Relaxed surfaces of Th5InTe4 (P2/m)

Miller indices refer to the conventional cell with roughly a = 5.5 Å, b = 3.8 Å, c = 27.4 Å, beta = 92.7°. A slab's termination, or an adsorbate's site, needn't be the most stable one. Unless it was free, the lattice is the bulk crystal's, which may come from another functional.

A (001) slab (2 In, 8 Te and 10 Th atoms), relaxed in r2SCAN+rVV10 with the first 12 atoms held:
20
Lattice="3.8094 0 0 0 5.4652 0 0 0 40.2879" pbc="T T F"
In 1.905 3.651 13.196
Th 0 0.932 13.457
Th 0 3.436 16.084
Te 1.905 0.712 16.171
Th 0 0.709 18.839
Te 1.905 3.443 18.863
Te 1.905 0.711 21.576
Th 0 3.442 21.576
Th 0 0.712 24.293
Te 1.905 3.444 24.299
Te 1.905 0.713 27.018
Th 0 3.446 27.024
Te 1.905 4.732 7.757
Th 0 2.036 8.081
Th 0 4.544 10.51
In 1.905 1.816 10.8
Te 1.905 3.446 29.743
Th 0 0.713 29.798
Th 0 3.446 32.306
Te 1.905 0.713 32.56

A (001) slab (2 In, 8 Te and 10 Th atoms), relaxed in r2SCAN+rVV10:
20
Lattice="3.8094 0 0 0 5.4652 0 0 0 40.2374" pbc="T T F"
Te 1.905 2.005 7.718
Th 0 4.739 7.974
Th 0 2.003 10.479
Te 1.905 4.735 10.536
Te 1.905 2.002 13.242
Th 0 4.735 13.281
Te 1.905 4.734 15.933
Th 0 2.006 16.02
Th 0 4.53 18.644
In 1.905 1.81 18.916
In 1.905 3.655 21.321
Th 0 0.935 21.593
Th 0 3.459 24.217
Te 1.905 0.731 24.305
Th 0 0.73 26.956
Te 1.905 3.463 26.996
Te 1.905 0.73 29.702
Th 0 3.462 29.758
Th 0 0.726 32.264
Te 1.905 3.46 32.52

A (100) slab (4 In, 16 Te and 20 Th atoms), relaxed in r2SCAN+rVV10:
40
Lattice="3.8094 0 0 0 27.3671 0 0 0 24.7165" pbc="T T F"
Te 1.905 22.998 7.831
Th 0 25.754 8.023
Te 1.905 17.61 8.055
Te 1.905 12.167 8.242
Th 0 20.359 8.205
In 1.905 1.092 8.429
Te 1.905 6.734 8.444
Th 0 14.897 8.388
Th 0 9.439 8.581
Th 0 3.908 8.775
Th 0 23.204 10.573
In 1.905 26.079 10.618
Th 0 17.714 10.794
Te 1.905 20.433 10.765
Th 0 12.269 10.976
Te 1.905 14.993 10.954
Te 1.905 9.542 11.144
Th 0 6.797 11.182
Th 0 1.39 11.328
Te 1.905 4.122 11.36
Te 1.905 23.245 13.356
Th 0 25.977 13.389
Th 0 20.57 13.534
Te 1.905 17.825 13.573
Th 0 15.098 13.74
Te 1.905 12.374 13.763
Th 0 9.653 13.922
Te 1.905 6.935 13.951
In 1.905 1.288 14.099
Th 0 4.163 14.143
Th 0 23.459 15.941
Th 0 17.928 16.135
Th 0 12.47 16.329
Te 1.905 20.633 16.272
In 1.905 26.275 16.288
Th 0 7.009 16.512
Te 1.905 15.2 16.474
Th 0 1.613 16.694
Te 1.905 9.757 16.662
Te 1.905 4.369 16.886

A (11-5) slab (8 In, 32 Te and 40 Th atoms), relaxed in r2SCAN+rVV10:
80
Lattice="6.6618 0 0 1.3594 31.1223 0 0 0 24.3918" pbc="T T F"
Te 4.066 10.552 7.695
Te 6.387 13.693 7.751
Te 1.995 16.829 7.826
In 1.968 7.213 7.868
Te 4.227 19.98 7.915
Th 0.693 10.419 8.043
Th 3.075 13.638 7.999
Te 6.462 23.119 8.015
In 0.478 4.639 8.08
Th 5.378 7.478 8.122
Th 5.321 16.821 8.064
Te 2.024 26.263 8.108
Th 0.896 19.966 8.164
Te 4.257 29.401 8.203
Te 5.118 1.402 8.308
Th 3.131 23.113 8.258
Th 5.352 26.262 8.349
Th 7.59 29.414 8.442
Th 1.756 1.522 8.514
Th 3.817 4.559 8.558
Th 3.035 9.019 10.492
Th 5.259 12.043 10.517
Te 1.963 12.11 10.506
Th 0.883 15.19 10.52
Te 4.213 15.22 10.567
Th 3.119 18.334 10.608
Te 6.448 18.33 10.671
Th 5.347 21.467 10.702
Te 2.014 21.468 10.767
Th 7.576 24.608 10.793
In 6.392 8.868 10.868
Te 4.246 24.605 10.859
Th 3.141 27.749 10.885
Te 6.471 27.746 10.949
Th 5.358 30.893 10.972
Th 6.181 2.909 11.089
Th 1.438 5.901 11.063
In 4.82 6.227 11.148
Te 2.02 30.871 11.053
Te 2.85 2.844 11.161
In 4.528 10.206 13.244
Te 6.497 13.589 13.231
Th 1.248 10.532 13.329
Th 3.167 13.524 13.303
Te 2.025 16.685 13.339
Th 5.349 16.663 13.42
Te 4.236 19.81 13.443
In 2.956 7.566 13.523
Th 0.904 19.807 13.506
Te 6.461 22.95 13.532
Th 3.131 22.948 13.599
Te 2.031 26.087 13.625
Th 5.36 26.089 13.69
Te 4.259 29.226 13.721
Te 5.134 1.214 13.825
Th 7.588 29.222 13.784
Th 1.803 1.243 13.871
Te 0.723 4.324 13.886
Th 4.088 4.39 13.875
Th 6.313 7.414 13.9
Th 5.531 11.875 15.834
Th 0.93 14.911 15.878
Th 3.118 18.141 15.95
Th 5.355 21.294 16.043
Te 4.23 15.032 16.084
Th 7.577 24.443 16.134
Te 6.45 18.155 16.188
Th 3.149 27.589 16.228
Th 1.993 6.014 16.349
Th 3.97 8.955 16.27
In 2.208 11.794 16.312
Te 2.021 21.293 16.284
Th 5.386 30.735 16.328
Th 6.273 2.795 16.393
Te 4.245 24.437 16.377
In 0.719 9.22 16.524
Te 6.48 27.575 16.477
Te 2.96 2.74 16.641
Te 2.05 30.727 16.566
Te 5.282 5.881 16.697
